Relaxed structures from a DFT study of Ca on Ga's site at the intrinsic stacking fault on (111) in GaSb (F-43m)

They can include metastable forms and reference structures, such as a clean host or a free molecule. Learned potentials proposed many of the starting structures, and made any amorphous part.

A guest at one site (CaGa95Sb96, charge -1), relaxed in r2SCAN:
192
Lattice="13.009 -7.5107 0 0 15.0215 0 0 0 28.3559" pbc="T T T"
Ca 13.006 7.51 0.035
Sb 6.501 -3.753 2.635
Sb 10.845 -3.763 2.629
Sb 4.327 0.001 2.629
Sb 8.673 0.001 2.643
Sb 2.163 3.748 2.629
Sb 6.508 3.758 2.635
Sb 10.845 3.764 2.629
Sb 0 7.508 2.635
Sb 4.337 7.511 2.643
Sb 8.682 7.511 2.629
Sb 2.163 11.275 2.629
Sb 0.001 0.001 2.967
Ga 8.673 -5.007 3.514
Ga 10.842 -1.262 3.517
Ga 6.496 -1.245 3.516
Ga 4.336 2.504 3.514
Ga 8.682 2.511 3.517
Ga 2.168 6.249 3.517
Ga 6.515 6.265 3.517
Ga 0 10.016 3.514
Ga 4.328 10.021 3.517
Ga 2.192 -1.264 3.607
Ga 0 2.532 3.607
Ga 10.818 6.247 3.607
Sb 8.673 -5.007 6.175
Sb 2.21 -1.275 6.245
Sb 6.506 -1.256 6.179
Sb 10.844 -1.248 6.179
Sb 4.335 2.504 6.175
Sb 8.668 2.506 6.179
Sb 0 2.552 6.245
Sb 10.799 6.236 6.245
Sb 2.165 6.263 6.179
Sb 6.503 6.255 6.179
Sb 0 10.016 6.175
Sb 4.341 10.016 6.179
Ga 10.841 -6.258 7.066
Ga 4.366 -2.52 7.111
Ga 8.677 -2.502 7.058
Ga 6.503 1.249 7.058
Ga 2.169 1.253 7.066
Ga 10.839 1.256 7.058
Ga 0 5.042 7.111
Ga 4.333 5.008 7.058
Ga 8.644 4.991 7.111
Ga 2.171 8.767 7.058
Ga 6.507 8.76 7.058
Ga 0 12.518 7.066
Sb 10.838 -6.257 9.721
Sb 8.674 -2.504 9.715
Sb 2.171 1.254 9.721
Sb 6.503 1.251 9.715
Sb 10.84 1.253 9.715
Sb 4.335 5.007 9.715
Sb 2.168 8.764 9.715
Sb 6.505 8.762 9.715
Sb 0 12.515 9.721
Sb 4.353 -2.513 9.753
Sb 0 5.028 9.753
Sb 8.655 4.998 9.753
Ga 6.52 -3.763 10.624
Ga 10.84 -3.753 10.609
Ga 0 0.001 10.603
Ga 4.339 0.001 10.609
Ga 8.673 0.001 10.603
Ga 6.49 3.747 10.624
Ga 2.17 3.758 10.609
Ga 10.841 3.754 10.609
Ga 0 7.529 10.624
Ga 4.337 7.511 10.603
Ga 8.671 7.512 10.609
Ga 2.169 11.264 10.609
Sb 6.511 -3.759 13.288
Sb 10.838 -3.756 13.276
Sb -0.001 0 13.273
Sb 4.337 0.003 13.276
Sb 8.672 0 13.274
Sb 2.171 3.755 13.276
Sb 6.497 3.752 13.288
Sb 10.842 3.753 13.276
Sb -0.001 7.518 13.288
Sb 4.336 7.511 13.274
Sb 8.671 7.514 13.276
Sb 2.166 11.264 13.276
Ga 10.841 -6.26 14.17
Ga 4.334 -2.503 14.157
Ga 8.675 -2.501 14.174
Ga 6.504 1.247 14.174
Ga 2.166 1.251 14.17
Ga 10.835 1.252 14.174
Ga -0.001 5.005 14.157
Ga 4.332 5.01 14.174
Ga 8.673 5.007 14.157
Ga 2.171 8.763 14.174
Ga 6.502 8.758 14.174
Ga -0.001 12.519 14.17
Sb 10.843 -6.259 16.836
Sb 4.33 -2.499 16.819
Sb 8.674 -2.501 16.838
Sb 2.168 1.252 16.835
Sb 6.507 1.252 16.838
Sb 10.84 1.252 16.838
Sb 0.001 5 16.819
Sb 4.337 5.009 16.838
Sb 8.68 5.012 16.819
Sb 2.17 8.763 16.838
Sb 6.504 8.762 16.838
Sb 0.001 12.52 16.835
Ga 10.844 -3.754 17.722
Ga 6.494 -3.748 17.707
Ga 0.001 0.001 17.73
Ga 4.337 -0.001 17.722
Ga 8.674 0.001 17.731
Ga 2.168 3.756 17.722
Ga 6.517 3.763 17.707
Ga 10.841 3.758 17.722
Ga 0.001 7.499 17.707
Ga 4.338 7.512 17.731
Ga 8.675 7.51 17.722
Ga 2.17 11.269 17.722
Sb 6.481 -3.742 20.349
Sb 6.527 3.769 20.349
Sb 0 7.484 20.349
Sb 10.84 -3.759 20.369
Sb 0 0 20.38
Sb 4.333 0.003 20.369
Sb 8.673 0 20.379
Sb 2.169 3.752 20.369
Sb 10.844 3.757 20.369
Sb 4.336 7.511 20.379
Sb 8.675 7.514 20.369
Sb 2.164 11.267 20.369
Ga 8.645 -4.991 21.215
Ga 4.364 2.52 21.215
Ga 0 9.983 21.215
Ga 2.169 -1.252 21.27
Ga 10.839 -1.259 21.26
Ga 6.499 -1.246 21.26
Ga 0 2.504 21.27
Ga 8.68 2.506 21.259
Ga 2.17 6.252 21.259
Ga 6.51 6.265 21.259
Ga 10.841 6.259 21.27
Ga 4.329 10.017 21.259
Sb 8.634 -4.985 23.85
Sb 4.374 2.526 23.85
Sb 0 9.97 23.85
Sb 10.839 -1.26 23.912
Sb 2.162 -1.248 23.919
Sb 6.497 -1.246 23.912
Sb 0 2.497 23.919
Sb 8.68 2.507 23.912
Sb 2.169 6.25 23.912
Sb 6.511 6.265 23.912
Sb 10.846 6.263 23.919
Sb 4.328 10.018 23.912
Ga 10.782 -6.224 24.748
Ga 2.227 1.286 24.749
Ga 0 12.45 24.748
Ga 4.33 -2.499 24.804
Ga 8.664 -2.502 24.794
Ga 10.844 1.244 24.794
Ga 6.51 1.26 24.794
Ga 0 5 24.804
Ga 4.346 5.009 24.794
Ga 8.679 5.012 24.804
Ga 2.165 8.754 24.794
Ga 6.499 8.77 24.794
Sb 10.63 -6.137 27.351
Sb 2.375 1.372 27.352
Sb 0 12.276 27.351
Sb 4.319 -2.493 27.459
Sb 8.63 -2.466 27.452
Sb 10.829 1.198 27.452
Sb 6.556 1.271 27.452
Sb 0 4.988 27.459
Sb 4.378 5.044 27.452
Sb 8.689 5.018 27.459
Sb 2.179 8.708 27.452
Sb 6.451 8.781 27.452
Ga 6.486 -3.744 28.331
Ga 10.783 -3.716 28.314
Ga 4.397 0.032 28.313
Ga 8.672 0.001 28.34
Ga 10.837 3.687 28.313
Ga 2.226 3.793 28.314
Ga 6.523 3.767 28.332
Ga 0 7.491 28.331
Ga 4.336 7.511 28.34
Ga 8.611 7.543 28.313
Ga 2.172 11.197 28.314
